Relaxed crystal structures

CuCrO(PO4) (C2/c), relaxed in r2SCAN:
{"group": "C2/c", "cell": {"a": 7.253, "b": 7.996, "c": 6.928, "beta": 120.77}, "sites": [["Cu", "4b", 0, 0.5, 0], ["Cr", "4c", 0.25, 0.25, 0], ["P", "4e", 0, 0.0994, 0.25], ["O", "4e", 0, 0.6329, 0.25], ["O", "8f", 0.0424, 0.2111, 0.0996], ["O", "8f", 0.8058, 0.9801, 0.1236]]}

CuMnO(PO4) (C2/c), relaxed in r2SCAN+U:
{"group": "C2/c", "cell": {"a": 7.147, "b": 8.426, "c": 6.899, "beta": 121.58}, "sites": [["Cu", "4b", 0, 0.5, 0], ["Mn", "4c", 0.25, 0.25, 0], ["P", "4e", 0, 0.1141, 0.25], ["O", "4e", 0, 0.6376, 0.25], ["O", "8f", 0.052, 0.2246, 0.1079], ["O", "8f", 0.8047, 0.0028, 0.1072]]}

CuFeVO5 (C2/c), relaxed in r2SCAN+U:
{"group": "C2/c", "cell": {"a": 8.273, "b": 7.456, "c": 7.182, "beta": 122.02}, "sites": [["Cu", "4b", 0, 0.5, 0], ["Fe", "4c", 0.25, 0.25, 0], ["V", "4e", 0, 0.1401, 0.25], ["O", "4e", 0, 0.6351, 0.25], ["O", "8f", 0.1062, 0.2801, 0.1502], ["O", "8f", 0.8293, 0.006, 0.0609]]}

CuCrVO5 (C2/c), relaxed in r2SCAN+U:
{"group": "C2/c", "cell": {"a": 8.178, "b": 7.439, "c": 7.108, "beta": 122.2}, "sites": [["Cu", "4b", 0, 0.5, 0], ["Cr", "4c", 0.25, 0.25, 0], ["V", "4e", 0, 0.1379, 0.25], ["O", "4e", 0, 0.6376, 0.25], ["O", "8f", 0.11, 0.2787, 0.1524], ["O", "8f", 0.8289, 0.0019, 0.0589]]}

CuMnVO5 (C2/c), relaxed in r2SCAN+U:
{"group": "C2/c", "cell": {"a": 8.524, "b": 7.363, "c": 7.404, "beta": 125.41}, "sites": [["Cu", "4b", 0, 0.5, 0], ["Mn", "4c", 0.25, 0.25, 0], ["V", "4e", 0, 0.1383, 0.25], ["O", "4e", 0, 0.6425, 0.25], ["O", "8f", 0.0902, 0.275, 0.1426], ["O", "8f", 0.8181, -0.0006, 0.0629]]}

CuMnVO5 (C2/c), relaxed in r2SCAN:
{"group": "C2/c", "cell": {"a": 8.066, "b": 7.468, "c": 7.188, "beta": 122.36}, "sites": [["Cu", "4b", 0, 0.5, 0], ["Mn", "4c", 0.25, 0.25, 0], ["V", "4e", 0, 0.136, 0.25], ["O", "4e", 0, 0.6476, 0.25], ["O", "8f", 0.1081, 0.2769, 0.1505], ["O", "8f", 0.8223, 0.0027, 0.0563]]}
